Relaxed structures: I41/amd YSi2(101) on C2/c Bi2Se3O10(100)

4 cells of YSi2(101) on 2 of Bi2Se3O10(100), with [010] along [001]; the film is strained by +1.6% and −1.9% in the plane and +0.4% along its normal. The learned potential PET-MAD placed the film on the substrate, for up to three pairs of terminations. DFT then relaxed up to 6 Å on each side of the interface, with the rest of the substrate held and the rest of the film rigid, and the same atoms of each slab alone.

The interface (24 Bi, 120 O, 36 Se, 64 Si and 32 Y atoms), relaxed in r2SCAN+rVV10:
276
Lattice="0 8.0286 0 -14.8337 0 0 0 0 53.76" pbc="T T F"
O -12.103 4.581 7.376
O -4.686 4.581 7.376
O -10.008 6.294 7.899
O -2.591 6.294 7.899
Se -10.785 4.921 8.233
Se -3.368 4.921 8.233
O -9.779 3.587 8.448
O -2.362 3.587 8.448
O -8.781 1.399 9.665
O -1.364 1.399 9.665
Se -14.413 3.93 9.788
Se -6.996 3.93 9.788
Se -8.218 7.856 9.829
Se -0.801 7.856 9.829
O -11.251 4.991 9.913
O -3.834 4.991 9.913
O -14.043 5.569 10.044
O -6.626 5.569 10.044
Bi -10.189 2.897 10.629
Bi -2.772 2.897 10.629
O -13.271 3.025 10.669
O -5.854 3.025 10.669
Bi -12.301 6.809 10.731
Bi -4.884 6.809 10.731
O -9.388 7.113 10.841
O -1.971 7.113 10.841
O -14.353 0.028 11.034
O -6.937 0.028 11.034
O -8.277 3.883 11.003
O -0.86 3.883 11.003
O -11.957 0.779 12.297
O -4.54 0.779 12.297
O -9.436 1.629 12.545
O -2.019 1.629 12.545
O -10.316 4.747 12.476
O -2.9 4.747 12.476
O -12.781 5.735 12.52
O -5.364 5.735 12.52
Bi -13.88 1.98 12.616
Bi -6.463 1.98 12.616
Bi -8.545 6.097 12.682
Bi -1.128 6.097 12.682
O -12.129 3.248 13.297
O -4.712 3.248 13.297
Se -10.63 0.907 13.485
Se -3.213 0.907 13.485
Se -11.681 4.854 13.534
Se -4.264 4.854 13.534
O -10.244 7.267 13.486
O -2.827 7.267 13.486
O -14.746 3.872 13.954
O -7.329 3.872 13.954
O -7.504 7.886 13.954
O -0.087 7.886 13.954
O -13.108 1.313 15.068
O -5.691 1.313 15.068
O -9.143 5.327 15.068
O -1.726 5.327 15.068
Se -8.253 3.958 15.326
Se -0.836 3.958 15.326
Se -13.998 7.972 15.326
Se -6.581 7.972 15.326
O -9.143 2.588 15.585
O -1.726 2.588 15.585
O -13.108 6.603 15.585
O -5.691 6.603 15.585
O -7.504 0.029 16.699
O -0.087 0.029 16.699
O -14.746 4.043 16.699
O -7.329 4.043 16.699
Se -11.679 2.959 17.115
Se -4.262 2.959 17.115
Se -10.572 6.973 17.115
Se -3.155 6.973 17.115
O -10.188 0.603 17.172
O -2.772 0.603 17.172
O -12.062 4.617 17.172
O -4.645 4.617 17.172
Bi -8.496 1.843 17.98
Bi -1.079 1.843 17.98
Bi -13.754 5.857 17.98
Bi -6.337 5.857 17.98
O -12.877 2.198 18.076
O -5.461 2.198 18.076
O -9.373 6.212 18.076
O -1.956 6.212 18.076
O -10.399 3.033 18.33
O -2.982 3.033 18.33
O -11.851 7.047 18.33
O -4.435 7.047 18.33
O -8.143 3.907 19.591
O -0.726 3.907 19.591
O -14.107 7.921 19.591
O -6.691 7.921 19.591
O -9.169 0.728 19.845
O -1.752 0.728 19.845
O -13.082 4.742 19.845
O -5.665 4.742 19.845
Bi -12.205 1.083 19.94
Bi -4.788 1.083 19.94
Bi -10.046 5.097 19.94
Bi -2.629 5.097 19.94
O -13.897 2.323 20.749
O -6.48 2.323 20.749
O -8.354 6.337 20.749
O -0.937 6.337 20.749
Se -14.28 3.981 20.805
Se -6.863 3.981 20.805
Se -7.971 7.996 20.805
Se -0.554 7.996 20.805
O -11.213 2.897 21.221
O -3.796 2.897 21.221
O -11.038 6.911 21.221
O -3.621 6.911 21.221
O -12.851 0.337 22.335
O -5.434 0.337 22.335
O -9.399 4.352 22.335
O -1.982 4.352 22.335
Se -10.289 2.982 22.594
Se -2.872 2.982 22.594
Se -11.961 6.997 22.594
Se -4.545 6.997 22.594
O -9.399 1.613 22.853
O -1.982 1.613 22.853
O -12.851 5.627 22.853
O -5.434 5.627 22.853
O -11.213 3.068 23.966
O -3.796 3.068 23.966
O -11.038 7.082 23.966
O -3.621 7.082 23.966
Se -14.267 2.047 24.348
Se -0.445 6.082 24.378
O -8.28 7.664 24.352
O -0.88 7.714 24.378
Se -6.659 2.038 24.549
Se -7.748 6.057 24.472
O -13.853 3.668 24.587
O -6.239 3.593 25.105
Bi -9.941 0.811 25.234
Bi -2.612 0.859 25.236
Bi -12.052 4.901 25.23
O -9.051 5.186 25.234
O -13.126 1.157 25.293
O -8.153 2.155 25.407
O -1.653 5.36 25.35
O -0.74 2.095 25.491
O -5.75 1.004 25.573
O -13.985 6.162 25.582
Bi -4.339 4.767 25.661
O -6.73 6.123 25.877
O -2.967 3.279 26.487
O -10.09 3.002 26.799
Bi -8.114 4.105 26.92
O -11.595 6.707 26.942
O -9.134 7.681 27.026
Bi -13.508 0.074 27.112
O -12.533 3.774 27.111
Bi -1.102 3.988 27.061
O -4.053 6.934 27.051
O -1.662 7.987 27.104
Bi -6.199 0.128 27.516
O -11.685 1.227 27.571
O -5.402 4.069 27.756
Se -11.368 2.878 27.961
O -4.535 1.422 28.115
O -7.426 1.911 28.089
Se -10.258 6.944 28.087
O -9.589 5.396 28.224
Se -2.739 7.17 28.175
O -14.195 1.998 28.27
O -2.088 5.613 28.286
Se -4.329 3.063 28.66
O -1.753 2.607 29.131
O -9.631 1.365 29.501
Se -0.396 1.779 29.554
Se -8.136 2.007 29.702
O -0.598 0.187 29.829
O -7.204 0.716 30.41
O -14.524 2.605 30.803
Si -4.752 2.756 31.155
Si -5.027 6.625 31.373
Si -12.47 0.56 31.595
Si -12.517 4.721 31.563
Si -3.844 0.598 31.797
O -6.255 2.891 31.793
Si -11.416 2.655 31.886
Si -3.719 4.78 31.859
Si -11.225 6.644 31.91
Si -1.511 4.74 32.449
Si -1.628 0.557 32.48
Si -9.207 2.712 32.541
Si -8.982 6.635 32.486
Y -6.934 0.783 32.588
Y -14.367 2.612 33.019
Y -6.879 4.616 33.048
Y -14.264 6.687 33.133
Y -3.368 6.679 34.141
Y -10.762 0.638 34.196
Y -3.29 2.663 34.165
Y -10.77 4.676 34.215
Si -1.193 0.646 34.774
Si -8.583 2.635 34.775
Si -1.155 4.67 34.76
Si -8.539 6.693 34.766
Si -6.253 6.683 35.233
Si -13.73 0.642 35.328
Si -6.298 2.655 35.274
Si -13.703 4.666 35.322
Si -5.094 0.664 35.63
Si -12.557 2.648 35.686
Si -5.112 4.66 35.664
Si -12.556 6.678 35.702
Si -2.86 4.682 36.343
Si -10.259 6.67 36.347
Si -2.884 0.64 36.363
Si -10.294 2.663 36.362
Y -7.952 0.644 36.977
Y -0.535 2.651 36.977
Y -7.952 4.659 36.977
Y -0.535 6.666 36.977
Y -11.913 0.658 37.932
Y -4.497 2.665 37.932
Y -11.913 4.672 37.932
Y -4.497 6.679 37.932
Si -2.175 0.626 38.571
Si -9.592 2.634 38.571
Si -2.175 4.641 38.571
Si -9.592 6.648 38.571
Si -14.731 0.655 39.207
Si -7.314 2.663 39.207
Si -14.731 4.67 39.207
Si -7.314 6.677 39.207
Si -6.151 0.651 39.529
Si -13.568 2.658 39.529
Si -6.151 4.665 39.529
Si -13.568 6.672 39.529
Si -3.876 0.676 40.167
Si -11.293 2.683 40.167
Si -3.876 4.69 40.167
Si -11.293 6.698 40.167
Y -8.966 0.644 40.808
Y -1.549 2.651 40.808
Y -8.966 4.659 40.808
Y -1.549 6.666 40.808
Y -12.972 0.659 41.723
Y -5.555 2.666 41.723
Y -12.972 4.673 41.723
Y -5.555 6.68 41.723
Si -3.191 0.644 42.364
Si -10.608 2.651 42.364
Si -3.191 4.658 42.364
Si -10.608 6.665 42.364
Si -0.946 0.653 43.076
Si -8.363 2.661 43.076
Si -0.946 4.668 43.076
Si -8.363 6.675 43.076
Si -7.209 0.655 43.368
Si -14.626 2.662 43.368
Si -7.209 4.669 43.368
Si -14.626 6.676 43.368
Si -4.91 0.651 43.92
Si -12.327 2.658 43.92
Si -4.91 4.665 43.92
Si -12.327 6.672 43.92
Y -10.148 0.649 44.564
Y -2.732 2.656 44.564
Y -10.148 4.663 44.564
Y -2.732 6.67 44.564
Y -13.791 0.65 45.435
Y -6.374 2.658 45.435
Y -13.791 4.665 45.435
Y -6.374 6.672 45.435
Si -4.328 0.651 46.153
Si -11.745 2.658 46.153
Si -4.328 4.665 46.153
Si -11.745 6.672 46.153

The strained slab of I41/amd YSi2(101) alone (64 Si and 32 Y atoms), relaxed in r2SCAN+rVV10:
96
Lattice="0 8.0286 0 -14.8337 0 0 0 0 28" pbc="T T F"
Si -12.347 0.388 6.752
Si -4.93 2.395 6.752
Si -12.347 4.402 6.752
Si -4.93 6.409 6.752
Si -3.716 0.388 7.047
Si -11.133 2.395 7.047
Si -3.716 4.402 7.047
Si -11.133 6.409 7.047
Si -1.441 0.389 7.618
Si -8.858 2.396 7.618
Si -1.441 4.403 7.618
Si -8.858 6.41 7.618
Y -6.709 0.387 8.317
Y -14.126 2.394 8.317
Y -6.709 4.401 8.317
Y -14.126 6.409 8.317
Y -10.583 0.389 9.339
Y -3.166 2.396 9.339
Y -10.583 4.403 9.339
Y -3.166 6.41 9.339
Si -0.967 0.385 9.912
Si -8.383 2.392 9.912
Si -0.967 4.399 9.912
Si -8.383 6.406 9.912
Si -13.516 0.388 10.481
Si -6.099 2.395 10.481
Si -13.516 4.402 10.481
Si -6.099 6.409 10.481
Si -4.962 0.389 10.83
Si -12.379 2.396 10.83
Si -4.962 4.403 10.83
Si -12.379 6.41 10.83
Si -2.683 0.392 11.486
Si -10.1 2.399 11.486
Si -2.683 4.406 11.486
Si -10.1 6.414 11.486
Y -7.77 0.382 12.113
Y -0.353 2.389 12.113
Y -7.77 4.396 12.113
Y -0.353 6.404 12.113
Y -11.731 0.396 13.068
Y -4.314 2.403 13.068
Y -11.731 4.41 13.068
Y -4.314 6.417 13.068
Si -1.993 0.364 13.707
Si -9.41 2.372 13.707
Si -1.993 4.379 13.707
Si -9.41 6.386 13.707
Si -14.549 0.393 14.343
Si -7.132 2.4 14.343
Si -14.549 4.407 14.343
Si -7.132 6.415 14.343
Si -5.969 0.389 14.666
Si -13.386 2.396 14.666
Si -5.969 4.403 14.666
Si -13.386 6.41 14.666
Si -3.694 0.414 15.303
Si -11.11 2.421 15.303
Si -3.694 4.428 15.303
Si -11.11 6.436 15.303
Y -8.784 0.382 15.944
Y -1.367 2.389 15.944
Y -8.784 4.396 15.944
Y -1.367 6.404 15.944
Y -12.79 0.397 16.859
Y -5.373 2.404 16.859
Y -12.79 4.411 16.859
Y -5.373 6.418 16.859
Si -3.009 0.382 17.5
Si -10.426 2.389 17.5
Si -3.009 4.396 17.5
Si -10.426 6.403 17.5
Si -0.764 0.391 18.212
Si -8.181 2.399 18.212
Si -0.764 4.406 18.212
Si -8.181 6.413 18.212
Si -7.027 0.393 18.504
Si -14.444 2.4 18.504
Si -7.027 4.407 18.504
Si -14.444 6.414 18.504
Si -4.728 0.389 19.056
Si -12.145 2.396 19.056
Si -4.728 4.403 19.056
Si -12.145 6.41 19.056
Y -9.966 0.387 19.7
Y -2.55 2.394 19.7
Y -9.966 4.401 19.7
Y -2.55 6.408 19.7
Y -13.609 0.388 20.571
Y -6.192 2.395 20.571
Y -13.609 4.403 20.571
Y -6.192 6.41 20.571
Si -4.146 0.389 21.289
Si -11.563 2.396 21.289
Si -4.146 4.403 21.289
Si -11.563 6.41 21.289
